Relaxed point defects in MgB2 (P6/mmm)

Each is one defect in a periodic cell, named by the atoms that it adds and removes. Nearby atoms may have rearranged, and its site needn't be the most stable one. Unless it was free, the lattice is the bulk crystal's, which may come from another functional.

Fe in place of one Mg atom (B48FeMg23, net moment 3 μB), relaxed in r2SCAN:
72
Lattice="6.1355 0 -7.0274 -3.0677 5.3135 -7.0274 3.0677 5.3135 7.0274" pbc="T T T"
Mg 3.071 5.315 -10.551
B 3.074 3.54 -8.791
B 1.532 4.431 -8.791
B 4.607 4.425 -8.791
B 1.532 6.2 -8.791
B 4.607 6.206 -8.791
B 3.074 7.091 -8.791
Mg 1.538 2.659 -7.026
Mg 4.609 2.653 -7.027
Mg -0.004 5.315 -7.027
Mg 3.071 5.315 -7.031
Mg 4.609 7.978 -7.027
B 4.621 0.877 -5.305
B 3.069 1.774 -5.286
B 6.14 1.753 -5.305
B 0.005 3.542 -5.286
B 3.073 3.541 -5.271
B 6.14 3.547 -5.286
B -1.548 4.439 -5.305
B 1.534 4.43 -5.271
B 4.607 4.426 -5.271
B -1.549 6.192 -5.306
B 1.533 6.201 -5.271
B 4.607 6.204 -5.271
B 0.006 7.089 -5.286
B 3.074 7.09 -5.271
B 6.14 7.084 -5.286
B 3.068 8.857 -5.286
B 6.14 8.877 -5.305
B 4.622 9.754 -5.305
Mg 3.071 0.002 -3.512
Mg -1.53 2.659 -3.512
Mg 1.537 2.658 -3.508
Mg 4.606 2.658 -3.517
Mg 0.002 5.315 -3.517
Mg 3.072 5.316 -3.513
Mg 6.14 5.315 -3.508
Mg 1.537 7.973 -3.508
Mg 4.606 7.973 -3.517
B 3.069 3.541 -1.754
B 1.536 4.427 -1.753
B 4.609 4.43 -1.754
B 1.535 6.204 -1.753
B 4.609 6.201 -1.754
B 3.069 7.09 -1.754
B 1.52 0.876 -1.72
B 0.003 1.753 -1.72
B 3.074 1.774 -1.739
B 0.003 3.547 -1.739
B 6.137 3.542 -1.739
B 7.691 4.439 -1.72
B 7.69 6.192 -1.72
B 0.003 7.084 -1.739
B 6.137 7.089 -1.739
B 0.002 8.877 -1.72
B 3.074 8.857 -1.739
B 1.521 9.754 -1.72
Fe 0.002 0.001 0.002
Mg 1.534 2.652 0.002
Mg 4.605 2.659 0.001
Mg 0.004 5.315 0.001
Mg 3.071 5.315 0.006
Mg 6.146 5.315 0.002
Mg 1.534 7.979 0.002
B 3.068 3.54 1.767
B 1.536 4.425 1.766
B 4.611 4.43 1.766
B 1.535 6.206 1.767
B 4.61 6.201 1.766
B 3.069 7.091 1.766
Mg 1.537 2.659 3.515
Mg 3.071 5.315 3.527
